Relaxed surfaces of Pd6CaAg (P4/mmm)

Miller indices refer to the conventional cell with roughly a = 4.0 Å, c = 16.1 Å. A slab's termination, or an adsorbate's site, needn't be the most stable one. Unless it was free, the lattice is the bulk crystal's, which may come from another functional.

A (114) slab (10 Ag, 10 Ca and 60 Pd atoms), relaxed in r2SCAN:
80
Lattice="5.6802 0 0 0 19.7067 0 0 0 24.4888" pbc="T T F"
Ca 0 11.426 7.245
Ca 2.84 16.541 7.254
Ag 0 1.732 7.627
Ag 2.84 6.488 7.58
Pd 1.413 8.874 7.641
Pd 4.267 8.874 7.641
Pd 2.84 11.464 7.617
Pd 1.435 13.975 7.61
Pd 4.245 13.975 7.61
Pd 2.84 1.729 7.735
Pd 1.43 4.102 7.732
Pd 4.25 4.102 7.732
Pd 0 6.49 7.698
Pd 0 16.557 7.662
Pd 1.406 19.036 7.737
Pd 4.274 19.036 7.737
Pd 2.84 14.917 9.844
Pd 1.433 7.264 9.94
Pd 4.247 7.264 9.94
Ca 2.84 9.807 9.921
Pd 0 9.858 9.865
Pd 1.39 12.312 9.854
Pd 4.291 12.312 9.854
Ca 0 14.849 9.911
Pd 1.449 17.375 9.928
Pd 4.231 17.375 9.928
Pd 0 0.09 9.986
Ag 2.84 0.089 9.98
Pd 1.414 2.482 9.991
Pd 4.266 2.482 9.991
Ag 0 4.877 9.98
Pd 2.84 4.891 9.989
Pd 1.42 0.848 12.244
Pd 4.26 0.848 12.244
Pd 1.42 10.702 12.244
Pd 4.26 10.702 12.244
Pd 0 13.207 12.216
Ca 2.84 13.206 12.205
Pd 1.426 15.744 12.238
Pd 4.255 15.744 12.238
Ag 0 18.143 12.215
Pd 2.84 18.14 12.219
Pd 0 3.263 12.27
Ag 2.84 3.26 12.273
Pd 1.415 5.659 12.251
Pd 4.266 5.659 12.251
Ca 0 8.198 12.283
Pd 2.84 8.196 12.273
Ag 0 1.607 14.509
Pd 2.84 1.607 14.503
Pd 1.407 14.139 14.549
Pd 4.274 14.139 14.549
Pd 0 16.513 14.5
Ag 2.84 16.526 14.509
Pd 1.426 18.921 14.498
Pd 4.254 18.921 14.498
Pd 1.391 4.029 14.561
Pd 4.289 4.029 14.561
Pd 0 6.486 14.644
Ca 2.84 6.554 14.578
Pd 1.45 9.092 14.635
Pd 4.23 9.092 14.635
Pd 2.84 11.546 14.624
Ca 0 11.596 14.568
Pd 1.434 2.367 16.752
Pd 4.246 2.367 16.752
Pd 2.84 4.846 16.827
Pd 1.427 12.529 16.848
Pd 4.253 12.529 16.848
Pd 2.84 14.913 16.79
Pd 1.41 17.301 16.756
Pd 4.271 17.301 16.756
Pd 0 19.674 16.754
Pd 1.405 7.428 16.879
Pd 4.275 7.428 16.879
Pd 0 9.939 16.872
Ag 0 14.916 16.909
Ag 2.84 19.672 16.861
Ca 0 4.863 17.235
Ca 2.84 9.978 17.244

A (113) slab (10 Ag, 10 Ca and 60 Pd atoms), relaxed in r2SCAN:
80
Lattice="5.6802 0 0 2.8401 18.2178 0 0 0 27.5718" pbc="T T F"
Ca 5.644 14.999 7.561
Pd 2.797 17.229 7.8
Pd 2.804 14.632 7.871
Pd 4.263 12.375 8.22
Pd 7.027 12.374 8.22
Ag 2.804 10.06 8.468
Pd 5.645 10.056 8.588
Pd 1.393 7.749 8.929
Pd 4.217 7.749 8.929
Ag 5.645 5.41 9.084
Ca 2.806 0.484 9.229
Pd 2.805 5.432 9.211
Pd 1.397 3.094 9.494
Pd 4.214 3.093 9.494
Pd 5.647 0.781 9.686
Pd 4.243 16.181 9.841
Pd 7.042 16.179 9.844
Pd 5.644 13.746 10.263
Ca 2.804 13.646 10.402
Pd 4.211 11.153 10.716
Pd 7.077 11.153 10.716
Pd 2.804 8.822 11.074
Ag 5.645 8.816 11.079
Pd 1.377 6.444 11.36
Pd 4.233 6.445 11.361
Ag 2.805 4.081 11.645
Pd 5.645 4.075 11.631
Pd 1.427 1.668 11.868
Pd 4.183 1.667 11.868
Pd 5.643 17.394 12.004
Ca 2.803 17.378 12.058
Pd 4.235 14.901 12.488
Pd 7.054 14.901 12.488
Pd 2.805 12.393 12.936
Ca 5.645 12.401 12.883
Pd 4.225 9.905 13.243
Pd 7.065 9.905 13.243
Ag 2.805 7.524 13.535
Pd 5.646 7.52 13.518
Pd 1.385 5.124 13.786
Pd 4.225 5.124 13.786
Ag 5.645 2.724 14.037
Pd 2.805 2.728 14.054
Pd 1.385 0.343 14.329
Pd 4.224 0.343 14.329
Pd 2.804 16.073 14.636
Ca 5.645 16.064 14.689
Pd 4.235 13.565 15.084
Pd 7.054 13.565 15.084
Ca 2.805 11.088 15.514
Pd 5.645 11.072 15.568
Pd 1.343 8.58 15.704
Pd 4.267 8.581 15.704
Pd 2.805 6.173 15.941
Ag 5.646 6.167 15.927
Pd 1.394 3.804 16.211
Pd 4.218 3.803 16.211
Ag 2.805 1.432 16.493
Pd 5.646 1.426 16.498
Pd 4.213 17.312 16.856
Pd 7.078 17.313 16.856
Ca 2.804 14.82 17.17
Pd 5.644 14.72 17.309
Pd 4.244 12.285 17.73
Pd 7.044 12.288 17.728
Pd 2.806 9.467 17.886
Pd 1.374 7.155 18.078
Pd 4.237 7.155 18.078
Ca 5.647 9.764 18.343
Pd 5.646 4.816 18.36
Ag 2.806 4.838 18.488
Pd 1.378 2.499 18.643
Pd 4.234 2.499 18.643
Pd 2.805 0.192 18.983
Ag 5.646 0.188 19.103
Pd 4.263 16.092 19.352
Pd 7.027 16.091 19.352
Pd 2.806 13.834 19.701
Pd 2.798 11.237 19.772
Ca 5.646 13.467 20.011

A (001) slab (2 Ag, 2 Ca and 12 Pd atoms), relaxed in r2SCAN with the first 8 atoms held:
16
Lattice="4.0165 0 0 0 4.0165 0 0 0 29.0365" pbc="T T F"
Pd 2.008 0 11.697
Pd 0 2.008 11.697
Ag 0 0 13.634
Pd 2.008 2.008 13.625
Pd 2.008 0 15.561
Pd 0 2.008 15.561
Ag 0 0 17.489
Pd 2.008 2.008 17.498
Pd 2.008 0 7.565
Pd 0 2.008 7.565
Ca 0 0 9.588
Pd 2.008 2.008 9.632
Pd 2.008 0 19.434
Pd 0 2.008 19.434
Pd 2.008 2.008 21.266
Ca 0 0 21.715

A (112) slab (8 Ag, 8 Ca and 48 Pd atoms), relaxed in r2SCAN:
64
Lattice="5.6802 0 0 0 17.0751 0 0 0 25.6261" pbc="T T F"
Pd 1.373 3.332 7.672
Pd 4.307 3.332 7.672
Ca 2.84 0.898 7.807
Ag 0 9.396 8.193
Pd 0 0.951 8.252
Pd 2.84 9.371 8.311
Pd 1.411 7.118 8.897
Pd 4.27 7.118 8.897
Pd 1.431 15.629 8.865
Pd 4.249 15.629 8.865
Ca 0 13.081 9.019
Ag 2.84 4.835 9.448
Pd 0 4.855 9.501
Pd 2.84 13.233 9.51
Pd 1.427 10.818 10.115
Pd 4.254 10.818 10.115
Pd 1.446 2.477 10.18
Pd 4.235 2.477 10.18
Pd 2.84 0.092 10.73
Ca 0 0.019 10.885
Pd 0 8.523 10.854
Ag 2.84 8.486 10.871
Pd 1.388 14.66 11.45
Pd 4.292 14.66 11.45
Pd 1.422 6.173 11.501
Pd 4.258 6.173 11.501
Pd 0 12.308 12.008
Ag 0 3.868 12.137
Pd 2.84 3.87 12.134
Ca 2.84 12.298 12.209
Pd 1.42 1.559 12.808
Pd 4.26 1.559 12.808
Pd 1.42 9.847 12.818
Pd 4.26 9.847 12.818
Ca 2.84 16.184 13.417
Ag 0 7.539 13.489
Pd 2.84 7.536 13.492
Pd 0 16.173 13.618
Pd 1.422 5.233 14.125
Pd 4.258 5.233 14.125
Pd 1.388 13.822 14.176
Pd 4.292 13.822 14.176
Ca 0 11.388 14.741
Pd 0 2.884 14.773
Ag 2.84 2.92 14.756
Pd 2.84 11.314 14.896
Pd 1.446 8.929 15.446
Pd 4.235 8.929 15.446
Pd 1.427 0.588 15.511
Pd 4.254 0.588 15.511
Pd 0 6.551 16.125
Pd 2.84 15.249 16.116
Ag 2.84 6.572 16.178
Ca 0 15.401 16.607
Pd 1.411 4.288 16.729
Pd 4.27 4.288 16.729
Pd 1.431 12.853 16.761
Pd 4.249 12.853 16.761
Pd 2.84 2.035 17.315
Ag 0 2.01 17.433
Pd 0 10.455 17.374
Ca 2.84 10.509 17.819
Pd 1.373 8.074 17.954
Pd 4.307 8.074 17.954
